Relaxed surfaces of GdNiO3 (Pnma)

Miller indices refer to the conventional cell with roughly a = 5.5 Å, b = 7.5 Å, c = 5.2 Å. A slab's termination, or an adsorbate's site, needn't be the most stable one. Unless it was free, the lattice is the bulk crystal's, which may come from another functional.

A (010) slab (4 Gd, 4 Ni and 12 O atoms, net moment 31.7 μB), relaxed in RPBE with the first 10 atoms held:
20
Lattice="5.3241 0 0 0 5.6348 0 0 0 21.4466" pbc="T T F"
O 0.516 0.155 9.962
Gd 5.228 2.419 9.962
O 2.146 2.972 9.962
Gd 2.758 5.236 9.962
O 3.721 1.116 11.485
O 4.265 3.933 11.485
Ni 0 0 11.859
Ni 2.662 2.817 11.859
O 1.059 1.702 12.234
O 1.603 4.519 12.234
O 1.004 1.579 7.836
O 1.658 4.397 7.836
Ni 2.494 2.641 8.126
Ni 0.168 5.458 8.126
O 3.724 1.224 8.546
O 4.262 4.041 8.546
Gd 2.77 0.434 13.468
Gd 5.217 3.252 13.468
O 3.099 2.628 13.918
O 4.888 5.445 13.918

A (010) slab (4 Gd, 4 Ni and 12 O atoms, net moment 31.8 μB), relaxed in RPBE with the first 10 atoms held:
20
Lattice="5.3241 0 0 0 5.6348 0 0 0 21.4466" pbc="T T F"
O 1.004 1.579 6.586
O 1.658 4.397 6.586
Ni 2.494 2.641 6.876
Ni 0.168 5.458 6.876
O 3.724 1.224 7.296
O 4.262 4.041 7.296
O 0.516 0.155 8.712
Gd 5.228 2.419 8.712
O 2.146 2.972 8.712
Gd 2.758 5.236 8.712
O 3.701 1.074 10.371
O 4.285 3.891 10.371
Ni 2.629 2.813 10.665
Ni 0.034 5.63 10.665
O 1.044 1.698 11.067
O 1.618 4.516 11.067
Gd 2.777 0.416 12.314
Gd 5.21 3.233 12.314
O 3.076 2.624 12.747
O 4.911 5.441 12.747

A (010) slab (4 Gd, 4 Ni and 12 O atoms, net moment 31.7 μB), relaxed in RPBE with the first 10 atoms held:
20
Lattice="5.3241 0 0 0 5.6348 0 0 0 21.4466" pbc="T T F"
O 3.099 2.628 6.279
O 4.888 5.445 6.279
Gd 2.77 0.434 6.728
Gd 5.217 3.252 6.728
O 1.059 1.702 7.963
O 1.603 4.519 7.963
Ni 0 0 8.337
Ni 2.662 2.817 8.337
O 3.721 1.116 8.712
O 4.265 3.933 8.712
O 0.482 0.143 10.179
O 2.18 2.961 10.179
Gd 5.23 2.468 10.491
Gd 2.757 5.285 10.491
O 3.808 1.192 11.806
O 4.179 4.01 11.806
Ni 2.553 2.674 12.118
Ni 0.109 5.491 12.118
O 1.069 1.563 12.362
O 1.593 4.38 12.362

A (010) slab with Cl added as an adsorbate (1 Cl, 4 Gd, 4 Ni and 12 O atoms, net moment 31.5 μB), relaxed in RPBE with the first 10 atoms held:
21
Lattice="5.3241 0 0 0 5.6348 0 0 0 21.4466" pbc="T T F"
O 1.004 1.579 6.586
O 1.658 4.397 6.586
Ni 2.494 2.641 6.876
Ni 0.168 5.458 6.876
O 3.724 1.224 7.296
O 4.262 4.041 7.296
O 0.516 0.155 8.712
Gd 5.228 2.419 8.712
O 2.146 2.972 8.712
Gd 2.758 5.236 8.712
O 3.696 1.088 10.263
O 4.295 3.894 10.312
Ni 5.309 0.004 10.603
Ni 2.682 2.783 10.629
O 1.609 4.507 11.022
O 1.064 1.702 11.07
Gd 2.656 0.388 12.447
O 3.183 2.604 12.506
Gd 0.016 3.323 12.452
O 4.819 5.515 12.456
Cl 1.573 4.539 14.561
